Relaxed structures from a DFT study of the aqueous cleavage of the Si-N bond of Si(NHSiH3)(OSiH3)(OH)-NHSiH3 (a cluster model of silicon oxynitride) by HF with H3O⁺; 3 further explicit waters, its parts already together

They can include metastable forms and fragments. Learned potentials proposed many of the starting structures.

The reactants' complex (1 F, 22 H, 2 N, 6 O and 4 Si atoms, charge +1, singlet), relaxed in B3LYP-D4 in a continuum of water:
35
pbc="F F F"
O -0.61 -0.221 1.941
Si -1.368 0.395 0.663
N -1.923 1.961 0.966
Si -1.251 3.225 1.959
O -2.543 -0.499 0.024
Si -3.267 -1.888 -0.494
N -0.117 0.458 -0.677
Si -0.482 1.487 -2.141
F 0.968 -2.183 1.592
O 3.007 -1.082 0.901
O 3.042 -1.839 -1.564
O 2.278 1.433 0.579
O 0.419 -2.326 -1.006
H 0.006 -1.014 1.848
H 0.542 -2.484 -0.038
H -1.292 4.511 1.223
H 0.15 2.859 2.267
H -2.002 3.389 3.23
H -2.891 -2.128 -1.906
H -4.731 -1.708 -0.381
H -2.823 -3.022 0.349
H 0.784 0.797 -0.264
H 0.414 1.012 -3.213
H -1.904 1.274 -2.466
H -0.196 2.877 -1.745
H 2.099 -2.135 -1.55
H 3.129 -1.391 -0.068
H -2.815 2.189 0.519
H 2.79 -0.102 0.845
H 0.075 -0.531 -0.966
H 3.565 -2.632 -1.76
H 2.889 1.981 0.06
H 2.064 1.955 1.37
H -0.136 -3.045 -1.342
H 2.128 -1.573 1.246

The products' complex (1 F, 22 H, 2 N, 6 O and 4 Si atoms, charge +1, singlet), relaxed in B3LYP-D4 in a continuum of water:
35
pbc="F F F"
O 0.983 1.081 -0.154
Si 0.912 -0.274 0.793
N 1.346 -1.443 -0.773
Si 1.19 -3.226 -0.512
O 2.304 -0.827 1.486
Si 3.038 -0.725 2.957
N -1.279 2.676 0.016
Si -2.312 2.378 1.492
F 0.466 0.66 2.144
O 0.695 1.175 -2.818
O -2 1.225 -2.278
O -0.49 -1.191 0.886
O -2.33 -1.222 -1.185
H -0.292 1.176 -2.779
H 0.755 -1.174 -1.57
H 2.187 -3.885 -1.384
H 1.461 -3.535 0.903
H -0.178 -3.605 -0.912
H 4.259 -1.561 2.893
H 3.42 0.675 3.265
H 2.148 -1.237 4.027
H -0.339 2.209 0.078
H -2.499 0.919 1.564
H -1.578 2.935 2.64
H -3.577 3.093 1.236
H 0.929 0.416 -3.373
H 1.005 1.026 -1.145
H -2.712 1.429 -2.903
H -1.67 -1.26 -0.455
H 2.302 -1.209 -1.066
H -1.698 2.266 -0.856
H -1.117 3.675 -0.164
H -1.048 -0.992 1.653
H -2.096 -1.958 -1.771
H -2.184 0.31 -1.933

An intermediate (1 F, 22 H, 2 N, 6 O and 4 Si atoms, charge +1, singlet), relaxed in B3LYP-D4 in a continuum of water:
35
pbc="F F F"
O -0.108 -1.09 -1.344
Si 0.605 0.355 -1.061
N -0.66 1.175 -2.313
Si -0.69 2.987 -2.408
O 0.117 1.383 0.115
Si -0.826 1.868 1.377
N 1.974 -0.358 0.107
Si 3.006 0.842 0.991
F 1.793 0.863 -2.056
O -2.051 -1.73 2.177
O -2.739 -1.209 -0.424
O 0.743 -3.396 -0.341
O 0.629 -2.046 2.017
H -3.251 -1.915 -0.847
H -0.485 0.772 -3.243
H 0.696 3.47 -2.277
H -1.269 3.349 -3.719
H -1.547 3.451 -1.301
H -2.253 1.714 1.016
H -0.518 1.05 2.571
H -0.517 3.29 1.643
H 2.57 -1.003 -0.428
H 2.264 1.228 2.205
H 4.27 0.158 1.334
H 3.247 1.994 0.104
H -1.857 -1.235 -0.857
H -2.355 -1.528 1.257
H -1.602 0.838 -2.069
H -0.344 -1.891 2.152
H 1.51 -0.958 0.826
H -2.372 -0.995 2.721
H 0.717 -3.118 0.606
H 0.062 -4.08 -0.43
H 0.992 -2.28 2.884
H 0.247 -1.956 -0.987

An intermediate (1 F, 22 H, 2 N, 6 O and 4 Si atoms, charge +1, singlet), relaxed in B3LYP-D4 in a continuum of water:
35
pbc="F F F"
O -0.381 1.431 -0.317
Si -0.715 -0.195 -0.192
N 0.365 -1.237 0.72
Si 1.162 -2.619 -0.016
O -2.162 -0.771 -0.759
Si -2.737 -1.475 -2.134
N -1.72 0.27 1.479
Si -3.034 -0.877 1.959
F 0.112 -0.584 -1.637
O 1.484 2.205 -2.195
O 0.937 2.537 1.822
O 2.422 0.495 1.392
O 3.515 0.947 -0.843
H 0.359 2.323 1.048
H 0.104 -1.432 1.688
H 2.343 -2.196 -0.801
H 0.257 -3.41 -0.883
H 1.616 -3.478 1.106
H -2.045 -2.757 -2.405
H -4.18 -1.733 -1.914
H -2.572 -0.57 -3.297
H -1.069 0.439 2.257
H -4.238 -0.557 1.175
H -2.548 -2.252 1.737
H -3.288 -0.658 3.401
H 1.346 1.882 -3.101
H 0.224 1.683 -1.053
H 1.574 3.167 -2.281
H -2.135 1.193 1.301
H 1.336 3.398 1.625
H 1.918 1.358 1.64
H 1.695 -0.178 1.167
H 2.915 0.691 0.494
H 2.845 1.437 -1.381
H 4.295 1.522 -0.801

An intermediate (1 F, 22 H, 2 N, 6 O and 4 Si atoms, charge +1, singlet), relaxed in B3LYP-D4 in a continuum of water:
35
pbc="F F F"
O 0.095 -1.854 -1.268
Si -0.861 -0.629 -0.629
N 0.713 0.538 -0.89
Si 0.956 1.137 -2.575
O -1.675 0.383 -1.66
Si -3.157 0.428 -2.38
N -0.851 -0.316 1.094
Si -2.129 -0.843 2.174
F -2.195 -1.696 -0.467
O 1.596 -1.212 2
O 2.494 -2.424 -0.057
O 2.68 1.076 2.152
O 0.839 2.77 1.028
H -0.376 -2.692 -1.389
H 0.649 1.366 -0.269
H 2.398 1.447 -2.713
H 0.157 2.366 -2.737
H 0.573 0.086 -3.534
H -3.371 -0.772 -3.225
H -3.185 1.638 -3.233
H -4.235 0.516 -1.366
H -0.483 0.6 1.363
H -1.825 -0.236 3.495
H -2.118 -2.316 2.311
H -3.481 -0.396 1.759
H 1.553 0.046 -0.563
H 0.079 3.029 1.573
H 0.653 -0.995 1.698
H 2.07 -0.29 2.085
H 2.03 -1.734 1.221
H 1.677 -2.327 -0.606
H 2.029 1.739 1.812
H 2.883 1.345 3.061
H 1.194 3.602 0.677
H 2.623 -3.379 0.058
